Relaxed structures from a DFT study of Te on Ru's site at the top of the slip by 1/3[-12-10] on (10-10) in Ru (P63/mmc)

They can include metastable forms and reference structures, such as a clean host or a free molecule. Learned potentials proposed many of the starting structures, and made any amorphous part.

A guest at one site (Ru143Te), relaxed in r2SCAN with the slip held:
144
Lattice="5.4086 -8.5252 0 5.4086 8.5252 0 0.2704 0 21.2724" pbc="T T T"
Ru 5.407 -5.329 0.713
Ru 2.704 -1.065 0.711
Ru 5.409 -1.065 0.713
Ru 8.113 -1.065 0.711
Ru 2.704 3.196 0.711
Ru 5.409 3.196 0.713
Ru 8.113 3.196 0.711
Ru 5.407 7.46 0.713
Ru 4.056 -3.197 1.489
Ru 6.761 -3.197 1.49
Ru 1.349 1.066 1.487
Ru 4.059 1.066 1.487
Ru 6.762 1.066 1.49
Ru 9.464 1.066 1.491
Ru 4.056 5.328 1.489
Ru 6.761 5.328 1.49
Ru 4.056 -5.327 3.041
Ru 6.761 -5.326 3.042
Ru 1.353 -1.067 3.042
Ru 4.056 -1.068 3.042
Ru 6.761 -1.066 3.042
Ru 9.465 -1.067 3.041
Ru 4.056 3.199 3.042
Ru 6.761 3.197 3.042
Ru 5.411 -7.46 3.835
Ru 2.705 -3.195 3.831
Ru 5.409 -3.197 3.823
Ru 8.113 -3.199 3.831
Ru 2.703 1.066 3.827
Ru 5.407 1.066 3.835
Ru 8.112 1.066 3.832
Ru 5.409 5.329 3.823
Ru 5.405 -5.324 5.389
Ru 2.705 -1.064 5.401
Ru 5.412 -1.071 5.388
Ru 8.113 -1.079 5.402
Ru 2.705 3.196 5.401
Ru 5.412 3.203 5.388
Ru 8.113 3.211 5.402
Ru 5.405 7.455 5.389
Ru 1.327 1.066 6.131
Ru 4.08 1.066 6.12
Ru 4.06 -3.207 6.186
Ru 6.759 -3.19 6.182
Ru 6.763 1.066 6.184
Ru 9.46 1.066 6.178
Ru 4.06 5.338 6.186
Ru 6.759 5.321 6.182
Ru 4.058 -5.325 7.675
Ru 6.752 -5.285 7.665
Ru 1.344 -1.109 7.665
Ru 4.067 -1.109 7.666
Ru 6.757 -1.075 7.669
Ru 9.466 -1.068 7.675
Ru 4.067 3.241 7.666
Ru 6.757 3.207 7.669
Ru 8.109 1.066 8.535
Ru 5.305 -7.46 8.589
Ru 2.702 -3.202 8.574
Ru 5.413 -3.196 8.589
Ru 8.111 -3.191 8.574
Te 2.706 1.066 8.554
Ru 5.508 1.066 8.608
Ru 5.413 5.327 8.589
Ru 4.331 -5.344 10.242
Ru 7.002 -5.215 10.249
Ru 1.594 -1.179 10.249
Ru 7.028 -1.054 10.233
Ru 9.74 -1.05 10.242
Ru 7.028 3.185 10.233
Ru 4.355 -1.126 10.254
Ru 4.355 3.257 10.254
Ru 5.699 -7.46 11.132
Ru 2.981 -3.216 11.139
Ru 5.671 -3.196 11.142
Ru 8.389 -3.178 11.139
Ru 2.963 1.066 11.109
Ru 5.678 1.066 11.143
Ru 8.381 1.066 11.123
Ru 5.671 5.327 11.142
Ru 5.677 -5.329 12.618
Ru 2.975 -1.077 12.591
Ru 5.681 -1.063 12.616
Ru 8.382 -1.059 12.603
Ru 2.975 3.208 12.591
Ru 5.681 3.194 12.616
Ru 8.382 3.19 12.603
Ru 5.677 7.461 12.618
Ru 4.321 -3.197 13.407
Ru 7.035 -3.196 13.404
Ru 1.626 1.066 13.396
Ru 4.323 1.066 13.388
Ru 7.035 1.066 13.398
Ru 9.736 1.066 13.389
Ru 4.321 5.329 13.407
Ru 7.035 5.328 13.404
Ru 4.325 -5.331 14.97
Ru 7.033 -5.328 14.969
Ru 1.625 -1.066 14.969
Ru 4.324 -1.064 14.968
Ru 7.034 -1.063 14.973
Ru 9.733 -1.063 14.97
Ru 4.324 3.196 14.968
Ru 7.034 3.194 14.973
Ru 5.681 -7.46 15.748
Ru 5.679 -3.196 15.75
Ru 2.974 1.066 15.748
Ru 5.677 1.066 15.748
Ru 5.679 5.328 15.75
Ru 2.975 -3.196 15.752
Ru 8.383 -3.198 15.752
Ru 8.384 1.066 15.75
Ru 5.678 -5.328 17.302
Ru 2.975 -1.065 17.303
Ru 5.679 -1.066 17.302
Ru 8.384 -1.065 17.304
Ru 2.975 3.196 17.303
Ru 5.679 3.198 17.302
Ru 8.384 3.197 17.304
Ru 5.678 7.459 17.302
Ru 4.327 -3.197 18.083
Ru 7.031 -3.197 18.084
Ru 1.621 1.066 18.081
Ru 4.329 1.066 18.082
Ru 7.03 1.066 18.082
Ru 9.736 1.066 18.083
Ru 4.327 5.329 18.083
Ru 7.031 5.328 18.084
Ru 4.328 -5.328 19.646
Ru 7.031 -5.328 19.645
Ru 1.623 -1.066 19.645
Ru 4.326 -1.066 19.645
Ru 7.031 -1.066 19.646
Ru 9.736 -1.066 19.646
Ru 4.326 3.197 19.645
Ru 7.031 3.197 19.646
Ru 5.682 -7.46 20.42
Ru 2.975 -3.196 20.419
Ru 5.679 -3.197 20.421
Ru 8.383 -3.197 20.419
Ru 2.974 1.066 20.419
Ru 5.676 1.066 20.42
Ru 8.383 1.066 20.416
Ru 5.679 5.328 20.421

A guest at one site (Ru143Te), relaxed in r2SCAN with the slip held:
144
Lattice="5.4086 -8.5252 0 5.4086 8.5252 0 0.2704 0 21.2724" pbc="T T T"
Ru 5.407 -5.328 0.707
Ru 2.705 -1.066 0.711
Ru 5.408 -1.065 0.71
Ru 8.113 -1.065 0.711
Ru 2.706 3.197 0.707
Ru 5.409 3.197 0.711
Ru 8.112 3.197 0.712
Ru 5.408 7.459 0.71
Ru 4.055 -3.199 1.488
Ru 6.761 -3.198 1.492
Ru 1.352 1.066 1.492
Ru 4.058 1.067 1.486
Ru 6.76 1.067 1.49
Ru 9.463 1.067 1.488
Ru 4.058 5.327 1.486
Ru 6.76 5.327 1.49
Ru 1.353 -1.068 3.042
Ru 4.057 -1.065 3.04
Ru 6.761 -1.063 3.042
Ru 9.465 -1.066 3.04
Ru 6.76 3.197 3.04
Ru 4.068 -5.328 3.052
Ru 6.76 -5.328 3.056
Ru 4.044 3.197 3.051
Ru 5.407 -7.468 3.823
Ru 2.707 -3.2 3.823
Ru 5.407 -3.188 3.823
Ru 8.114 -3.187 3.826
Ru 2.705 1.056 3.826
Ru 5.407 1.068 3.823
Ru 8.115 1.069 3.823
Ru 5.407 5.325 3.823
Ru 5.356 -5.328 5.348
Ru 2.757 3.197 5.344
Ru 2.713 -1.081 5.392
Ru 5.402 -1.055 5.388
Ru 8.121 -1.05 5.392
Ru 5.411 3.197 5.402
Ru 8.107 3.197 5.398
Ru 5.402 7.449 5.388
Ru 4.051 -3.195 6.193
Ru 6.764 -3.151 6.176
Ru 1.355 1.02 6.176
Ru 4.061 1.063 6.185
Ru 6.758 1.063 6.187
Ru 9.46 1.064 6.193
Ru 4.061 5.331 6.185
Ru 6.758 5.33 6.187
Ru 4.018 -5.328 7.694
Te 6.749 -5.328 7.72
Ru 1.352 -1.076 7.672
Ru 4.069 -1.067 7.658
Ru 6.76 -1.055 7.672
Ru 9.478 -1.064 7.658
Ru 4.078 3.197 7.684
Ru 6.764 3.197 7.665
Ru 5.363 -7.556 8.604
Ru 2.69 -3.176 8.56
Ru 5.363 -3.1 8.604
Ru 8.168 -3.073 8.597
Ru 2.759 0.942 8.597
Ru 8.099 1.045 8.56
Ru 5.412 1.07 8.566
Ru 5.412 5.324 8.566
Ru 1.612 -1.067 10.235
Ru 4.322 -1.06 10.232
Ru 7.021 -1.064 10.235
Ru 9.73 -1.072 10.232
Ru 4.341 3.197 10.248
Ru 7.038 3.197 10.23
Ru 4.33 -5.328 10.254
Ru 7.037 -5.328 10.294
Ru 5.671 -7.46 11.143
Ru 2.977 -3.199 11.122
Ru 5.671 -3.196 11.143
Ru 8.389 -3.202 11.138
Ru 2.98 1.071 11.138
Ru 5.679 1.071 11.126
Ru 8.386 1.068 11.122
Ru 5.679 5.322 11.126
Ru 5.676 -5.328 12.616
Ru 2.972 -1.066 12.596
Ru 5.679 -1.063 12.599
Ru 8.381 -1.065 12.596
Ru 2.981 3.197 12.604
Ru 5.684 3.197 12.605
Ru 8.382 3.197 12.601
Ru 5.679 7.457 12.599
Ru 4.325 -3.194 13.399
Ru 7.032 -3.193 13.402
Ru 1.623 1.062 13.402
Ru 4.327 1.064 13.398
Ru 7.032 1.065 13.395
Ru 9.733 1.063 13.399
Ru 4.327 5.33 13.398
Ru 7.032 5.329 13.395
Ru 4.327 -5.328 14.972
Ru 7.031 -5.328 14.971
Ru 1.622 -1.067 14.966
Ru 4.327 -1.065 14.967
Ru 7.031 -1.064 14.966
Ru 9.735 -1.067 14.967
Ru 4.326 3.197 14.969
Ru 7.033 3.197 14.964
Ru 5.679 -7.46 15.749
Ru 5.679 -3.196 15.749
Ru 8.383 -3.197 15.75
Ru 2.974 1.066 15.75
Ru 2.975 -3.196 15.75
Ru 5.679 1.067 15.75
Ru 8.383 1.065 15.75
Ru 5.679 5.327 15.75
Ru 5.678 -5.328 17.302
Ru 2.974 -1.066 17.302
Ru 5.679 -1.066 17.302
Ru 8.383 -1.066 17.302
Ru 2.976 3.197 17.301
Ru 5.679 3.197 17.305
Ru 8.383 3.197 17.304
Ru 5.679 7.459 17.302
Ru 4.326 -3.197 18.081
Ru 7.031 -3.196 18.08
Ru 1.623 1.064 18.08
Ru 4.328 1.066 18.081
Ru 7.031 1.065 18.079
Ru 9.735 1.066 18.081
Ru 4.328 5.328 18.081
Ru 7.031 5.328 18.079
Ru 4.33 -5.328 19.647
Ru 7.031 -5.328 19.646
Ru 1.623 -1.066 19.642
Ru 4.327 -1.066 19.644
Ru 7.031 -1.065 19.642
Ru 9.735 -1.065 19.644
Ru 4.323 3.197 19.647
Ru 7.031 3.197 19.64
Ru 5.68 -7.461 20.418
Ru 2.976 -3.197 20.42
Ru 5.68 -3.196 20.418
Ru 8.381 -3.196 20.418
Ru 2.973 1.065 20.418
Ru 5.678 1.066 20.42
Ru 8.385 1.066 20.42
Ru 5.678 5.328 20.42

A guest at one site (Ru143Te), relaxed in r2SCAN with the slip held:
144
Lattice="5.4086 -8.5252 0 5.4086 8.5252 0 0.2704 0 21.2724" pbc="T T T"
Ru 5.408 -5.326 0.708
Ru 2.704 -1.068 0.708
Ru 5.41 -1.064 0.705
Ru 8.112 -1.065 0.706
Ru 2.704 3.2 0.708
Ru 5.41 3.196 0.705
Ru 8.112 3.196 0.706
Ru 5.408 7.457 0.708
Ru 4.056 -3.196 1.484
Ru 6.761 -3.196 1.492
Ru 1.352 1.066 1.487
Ru 4.056 1.066 1.502
Ru 6.761 1.066 1.485
Ru 9.466 1.066 1.502
Ru 4.056 5.328 1.484
Ru 6.761 5.327 1.492
Ru 4.056 -5.324 3.035
Ru 6.76 -5.323 3.037
Ru 1.352 -1.07 3.037
Ru 4.058 -1.07 3.036
Ru 6.761 -1.065 3.044
Ru 9.464 -1.07 3.035
Ru 4.058 3.201 3.036
Ru 6.761 3.196 3.044
Ru 5.393 -7.46 3.776
Ru 2.705 -3.205 3.817
Ru 5.407 -3.188 3.817
Ru 8.114 -3.189 3.817
Ru 2.721 1.066 3.774
Ru 5.401 1.066 3.832
Ru 8.12 1.066 3.83
Ru 5.407 5.32 3.817
Ru 5.376 -5.276 5.389
Ru 2.737 -1.118 5.39
Ru 5.412 -1.08 5.401
Ru 8.109 -1.08 5.4
Ru 2.737 3.249 5.39
Ru 5.412 3.211 5.401
Ru 8.109 3.211 5.4
Ru 5.376 7.408 5.389
Ru 4.055 -3.199 6.207
Ru 6.76 -3.204 6.193
Te 1.354 1.066 6.222
Ru 4.129 1.066 6.207
Ru 6.761 1.066 6.186
Ru 9.394 1.066 6.205
Ru 4.055 5.33 6.207
Ru 6.76 5.335 6.193
Ru 4.058 -5.325 7.679
Ru 6.76 -5.271 7.72
Ru 1.352 -1.123 7.72
Ru 4.054 -1.08 7.676
Ru 6.763 -1.07 7.669
Ru 9.466 -1.069 7.679
Ru 4.054 3.211 7.676
Ru 6.763 3.201 7.669
Ru 5.374 -7.46 8.631
Ru 2.704 -3.234 8.576
Ru 5.397 -3.152 8.571
Ru 8.112 -3.16 8.576
Ru 2.753 1.066 8.648
Ru 5.43 1.066 8.569
Ru 8.1 1.066 8.566
Ru 5.397 5.283 8.571
Ru 4.328 -5.307 10.241
Ru 4.325 -1.062 10.239
Ru 7.031 -1.054 10.232
Ru 9.737 -1.087 10.241
Ru 4.325 3.194 10.239
Ru 7.031 3.185 10.232
Ru 7.032 -5.379 10.252
Ru 1.623 -1.015 10.252
Ru 5.66 -7.46 11.149
Ru 2.968 -3.191 11.125
Ru 5.689 -3.202 11.121
Ru 8.377 -3.203 11.125
Ru 5.67 1.066 11.129
Ru 8.392 1.066 11.121
Ru 5.689 5.333 11.121
Ru 2.988 1.066 11.151
Ru 5.676 -5.326 12.604
Ru 2.979 -1.067 12.609
Ru 5.678 -1.067 12.598
Ru 8.383 -1.067 12.598
Ru 2.979 3.199 12.609
Ru 5.678 3.198 12.598
Ru 8.383 3.198 12.598
Ru 5.676 7.458 12.604
Ru 4.328 -3.198 13.392
Ru 7.031 -3.195 13.395
Ru 1.621 1.066 13.398
Ru 4.332 1.066 13.409
Ru 7.031 1.066 13.388
Ru 9.729 1.066 13.404
Ru 4.328 5.329 13.392
Ru 7.031 5.327 13.395
Ru 4.326 -5.328 14.966
Ru 7.031 -5.328 14.966
Ru 1.622 -1.066 14.966
Ru 4.328 -1.067 14.967
Ru 7.031 -1.067 14.965
Ru 9.735 -1.066 14.966
Ru 4.328 3.198 14.967
Ru 7.031 3.198 14.965
Ru 5.679 -7.46 15.75
Ru 2.975 -3.197 15.746
Ru 5.679 -3.197 15.748
Ru 8.383 -3.197 15.746
Ru 2.974 1.066 15.749
Ru 5.68 1.066 15.75
Ru 8.382 1.066 15.749
Ru 5.679 5.328 15.748
Ru 5.678 -5.328 17.3
Ru 2.975 -1.066 17.299
Ru 5.68 -1.066 17.3
Ru 8.383 -1.066 17.299
Ru 2.975 3.197 17.299
Ru 5.68 3.197 17.3
Ru 8.383 3.197 17.299
Ru 5.678 7.459 17.3
Ru 4.327 -3.197 18.078
Ru 7.031 -3.198 18.076
Ru 1.622 1.066 18.079
Ru 4.327 1.066 18.079
Ru 7.031 1.066 18.077
Ru 9.735 1.066 18.079
Ru 4.327 5.328 18.078
Ru 7.031 5.33 18.076
Ru 4.327 -5.329 19.642
Ru 7.032 -5.329 19.642
Ru 1.623 -1.065 19.642
Ru 4.326 -1.065 19.642
Ru 7.031 -1.066 19.643
Ru 9.736 -1.065 19.642
Ru 4.326 3.196 19.642
Ru 7.031 3.198 19.643
Ru 5.679 -7.46 20.413
Ru 2.976 -3.197 20.414
Ru 5.678 -3.197 20.414
Ru 8.384 -3.197 20.414
Ru 2.975 1.066 20.414
Ru 5.679 1.066 20.416
Ru 8.383 1.066 20.417
Ru 5.678 5.328 20.414

A guest at one site (Ru143Te), relaxed in r2SCAN with the slip held:
144
Lattice="5.4086 -8.5252 0 5.4086 8.5252 0 0.2704 0 21.2724" pbc="T T T"
Ru 5.341 -5.328 0.699
Ru 2.704 -1.058 0.717
Ru 5.409 -1.066 0.702
Ru 8.113 -1.073 0.717
Te 2.704 3.197 0.714
Ru 5.475 3.197 0.698
Ru 8.113 3.197 0.724
Ru 5.409 7.46 0.702
Ru 4.053 -3.188 1.498
Ru 6.733 -3.145 1.517
Ru 1.324 1.014 1.517
Ru 4.084 1.014 1.517
Ru 6.764 1.057 1.498
Ru 9.461 1.057 1.498
Ru 6.764 5.337 1.498
Ru 4.084 5.38 1.517
Ru 4.059 -5.328 3.055
Ru 6.742 -5.328 3.115
Ru 1.354 -1.079 3.066
Ru 4.055 -1.078 3.066
Ru 6.762 -1.053 3.066
Ru 9.464 -1.053 3.066
Ru 4.074 3.197 3.115
Ru 6.758 3.197 3.055
Ru 5.407 -7.466 3.849
Ru 2.704 -3.194 3.838
Ru 5.407 -3.19 3.849
Ru 8.113 -3.191 3.842
Ru 2.704 1.059 3.842
Ru 5.41 1.059 3.849
Ru 8.113 1.063 3.838
Ru 5.41 5.334 3.849
Ru 5.409 -5.328 5.402
Ru 2.704 -1.066 5.409
Ru 5.408 -1.066 5.419
Ru 8.113 -1.066 5.409
Ru 2.705 3.197 5.415
Ru 5.408 3.197 5.403
Ru 8.113 3.197 5.411
Ru 5.408 7.46 5.419
Ru 4.055 -3.196 6.213
Ru 6.759 -3.196 6.21
Ru 1.35 1.065 6.21
Ru 4.058 1.065 6.211
Ru 6.762 1.065 6.213
Ru 9.464 1.065 6.213
Ru 4.058 5.329 6.211
Ru 6.762 5.329 6.213
Ru 4.055 -5.328 7.678
Ru 6.759 -5.328 7.683
Ru 1.354 -1.065 7.682
Ru 4.055 -1.065 7.682
Ru 6.763 -1.067 7.682
Ru 9.463 -1.067 7.682
Ru 4.057 3.197 7.682
Ru 6.763 3.197 7.678
Ru 5.408 -7.459 8.567
Ru 2.704 -3.197 8.568
Ru 5.408 -3.198 8.567
Ru 8.112 -3.2 8.568
Ru 2.704 1.069 8.568
Ru 5.41 1.068 8.567
Ru 8.113 1.066 8.568
Ru 5.41 5.326 8.567
Ru 4.327 -5.328 10.235
Ru 7.031 -5.328 10.234
Ru 1.622 -1.065 10.236
Ru 4.327 -1.065 10.235
Ru 7.031 -1.067 10.236
Ru 9.736 -1.066 10.235
Ru 4.328 3.197 10.233
Ru 7.029 3.197 10.236
Ru 5.678 -7.459 11.12
Ru 2.975 -3.197 11.118
Ru 5.678 -3.197 11.12
Ru 8.384 -3.198 11.12
Ru 2.975 1.067 11.12
Ru 5.679 1.066 11.121
Ru 8.383 1.065 11.118
Ru 5.679 5.328 11.121
Ru 5.679 -5.328 12.593
Ru 2.975 -1.065 12.591
Ru 5.679 -1.066 12.594
Ru 8.383 -1.066 12.591
Ru 2.975 3.197 12.594
Ru 5.678 3.197 12.595
Ru 8.383 3.197 12.588
Ru 5.679 7.46 12.594
Ru 4.327 -3.197 13.387
Ru 7.032 -3.196 13.385
Ru 1.623 1.065 13.385
Ru 4.326 1.064 13.386
Ru 7.031 1.065 13.387
Ru 9.735 1.065 13.387
Ru 4.326 5.33 13.386
Ru 7.031 5.329 13.387
Ru 4.326 -5.328 14.959
Ru 7.031 -5.328 14.953
Ru 1.623 -1.066 14.958
Ru 4.326 -1.067 14.958
Ru 7.031 -1.065 14.958
Ru 9.735 -1.065 14.958
Ru 4.327 3.197 14.953
Ru 7.032 3.197 14.957
Ru 5.677 -7.457 15.737
Ru 2.975 -3.199 15.739
Ru 5.677 -3.199 15.737
Ru 8.383 -3.197 15.741
Ru 2.975 1.066 15.741
Ru 5.681 1.068 15.736
Ru 8.383 1.067 15.739
Ru 5.681 5.326 15.736
Ru 5.686 -5.328 17.302
Ru 2.975 -1.07 17.29
Ru 5.679 -1.066 17.287
Ru 8.383 -1.061 17.29
Ru 2.974 3.197 17.298
Ru 5.673 3.197 17.302
Ru 8.383 3.197 17.283
Ru 5.679 7.459 17.287
Ru 4.327 -3.2 18.071
Ru 7.028 -3.187 18.069
Ru 1.62 1.055 18.069
Ru 4.33 1.056 18.069
Ru 7.031 1.068 18.071
Ru 9.736 1.069 18.071
Ru 4.33 5.338 18.069
Ru 7.031 5.326 18.071
Ru 4.329 -5.328 19.64
Ru 6.988 -5.328 19.594
Ru 1.612 -1.081 19.636
Ru 4.337 -1.081 19.636
Ru 9.745 -1.05 19.636
Ru 7.021 -1.05 19.636
Ru 4.371 3.197 19.593
Ru 7.029 3.197 19.64
Ru 5.676 -7.471 20.417
Ru 2.975 -3.194 20.419
Ru 5.676 -3.186 20.417
Ru 8.383 -3.14 20.386
Ru 2.975 1.008 20.386
Ru 5.682 1.055 20.417
Ru 8.383 1.063 20.419
Ru 5.682 5.339 20.417

A guest at one site (Ru143Te), relaxed in r2SCAN with the slip held:
144
Lattice="5.4086 -8.5252 0 5.4086 8.5252 0 0.2704 0 21.2724" pbc="T T T"
Ru 2.705 -1.077 0.73
Ru 5.408 -1.055 0.73
Ru 8.114 -1.054 0.73
Ru 5.403 3.197 0.718
Ru 8.119 3.197 0.718
Ru 5.408 7.449 0.73
Ru 5.386 -5.328 0.784
Ru 2.726 3.197 0.783
Ru 4.055 -3.191 1.512
Ru 6.761 -3.191 1.504
Ru 1.352 1.06 1.504
Ru 4.058 1.059 1.512
Ru 6.761 1.063 1.502
Ru 9.463 1.06 1.512
Ru 4.058 5.335 1.512
Ru 6.761 5.33 1.502
Ru 4.058 -5.328 3.046
Ru 4.054 3.197 3.046
Ru 6.761 -5.328 3.06
Ru 1.352 -1.065 3.054
Ru 4.057 -1.066 3.063
Ru 6.761 -1.066 3.054
Ru 9.465 -1.065 3.063
Ru 6.761 3.197 3.061
Ru 5.408 -7.462 3.842
Ru 2.703 -3.198 3.843
Ru 5.408 -3.194 3.842
Ru 8.114 -3.195 3.842
Ru 2.705 1.063 3.842
Ru 5.41 1.066 3.842
Ru 8.111 1.066 3.843
Ru 5.41 5.328 3.842
Ru 5.406 -5.328 5.416
Ru 2.706 -1.066 5.413
Ru 5.407 -1.066 5.412
Ru 8.114 -1.066 5.413
Ru 2.707 3.197 5.415
Ru 5.41 3.197 5.411
Ru 8.111 3.197 5.413
Ru 5.407 7.459 5.412
Ru 4.057 -3.197 6.206
Ru 6.761 -3.197 6.204
Ru 1.352 1.066 6.204
Ru 4.056 1.066 6.206
Ru 6.761 1.065 6.204
Ru 9.465 1.066 6.206
Ru 4.056 5.328 6.206
Ru 6.761 5.328 6.204
Ru 4.055 -5.328 7.68
Ru 6.761 -5.328 7.677
Ru 1.353 -1.063 7.68
Ru 4.057 -1.065 7.679
Ru 6.761 -1.068 7.68
Ru 9.465 -1.066 7.679
Ru 4.057 3.197 7.679
Ru 6.759 3.197 7.68
Ru 5.41 -7.459 8.564
Ru 2.705 -3.197 8.563
Ru 5.41 -3.197 8.564
Ru 8.111 -3.198 8.565
Ru 2.703 1.067 8.565
Ru 5.408 1.066 8.565
Ru 8.113 1.066 8.563
Ru 5.408 5.328 8.565
Ru 4.329 -5.328 10.233
Ru 7.032 -5.328 10.231
Ru 1.622 -1.066 10.228
Ru 4.326 -1.066 10.231
Ru 7.03 -1.065 10.228
Ru 9.735 -1.065 10.231
Ru 4.326 3.197 10.232
Ru 7.032 3.197 10.226
Ru 5.68 -7.461 11.116
Ru 2.974 -3.197 11.116
Ru 5.68 -3.196 11.116
Ru 8.383 -3.196 11.116
Ru 2.974 1.064 11.116
Ru 5.68 1.065 11.116
Ru 8.383 1.066 11.116
Ru 5.68 5.329 11.116
Ru 5.681 -5.328 12.586
Ru 2.974 -1.066 12.59
Ru 5.679 -1.065 12.591
Ru 8.383 -1.065 12.59
Ru 2.974 3.197 12.585
Ru 5.682 3.197 12.59
Ru 8.38 3.197 12.592
Ru 5.679 7.459 12.591
Ru 4.325 -3.199 13.381
Ru 7.031 -3.196 13.386
Ru 1.622 1.065 13.386
Ru 4.329 1.068 13.38
Ru 7.031 1.067 13.383
Ru 9.733 1.068 13.381
Ru 4.329 5.326 13.38
Ru 7.031 5.327 13.383
Ru 4.327 -1.065 14.949
Ru 9.735 -1.066 14.949
Ru 7.031 3.197 14.946
Ru 4.336 -5.328 14.963
Ru 7.031 -5.328 14.962
Ru 1.623 -1.072 14.953
Ru 7.031 -1.06 14.953
Ru 4.318 3.197 14.962
Ru 5.676 -7.471 15.735
Ru 2.975 -3.2 15.736
Ru 5.676 -3.186 15.735
Ru 8.386 -3.186 15.734
Ru 2.978 1.055 15.734
Ru 5.678 1.069 15.736
Ru 8.384 1.069 15.736
Ru 5.678 5.325 15.736
Ru 5.638 -5.328 17.247
Ru 3.017 3.197 17.246
Ru 2.985 -1.082 17.288
Ru 5.668 -1.049 17.289
Ru 8.394 -1.049 17.288
Ru 5.677 3.197 17.294
Ru 8.385 3.197 17.293
Ru 5.668 7.443 17.289
Ru 7.031 -3.137 18.043
Ru 1.623 1.006 18.043
Ru 4.324 -3.185 18.077
Ru 4.33 1.054 18.077
Ru 7.031 1.063 18.078
Ru 9.732 1.054 18.077
Ru 4.33 5.34 18.077
Ru 7.031 5.331 18.078
Ru 4.258 -5.328 19.631
Te 7.031 -5.328 19.639
Ru 1.623 -1.058 19.648
Ru 4.327 -1.066 19.633
Ru 7.031 -1.074 19.648
Ru 9.736 -1.066 19.633
Ru 4.396 3.197 19.63
Ru 7.031 3.197 19.655
Ru 5.651 -7.508 20.443
Ru 2.97 -3.187 20.422
Ru 5.651 -3.148 20.443
Ru 8.411 -3.148 20.442
Ru 3.003 1.017 20.442
Ru 5.684 1.055 20.423
Ru 8.379 1.055 20.422
Ru 5.684 5.338 20.423
